Relaxed crystal structures

InGaO2 (R-3m), relaxed in r2SCAN+rVV10:
{"group": "R-3m", "cell": {"a": 2.978, "c": 19.543}, "sites": [["In", "3a", 0, 0, 0], ["Ga", "3b", 0, 0, 0.5], ["O", "6c", 0, 0, 0.115]]}

GeMoO2 (R-3m), relaxed in r2SCAN+rVV10:
{"group": "R-3m", "cell": {"a": 2.789, "c": 20.688}, "sites": [["Ge", "3a", 0, 0, 0], ["Mo", "3b", 0, 0, 0.5], ["O", "6c", 0, 0, 0.1014]]}
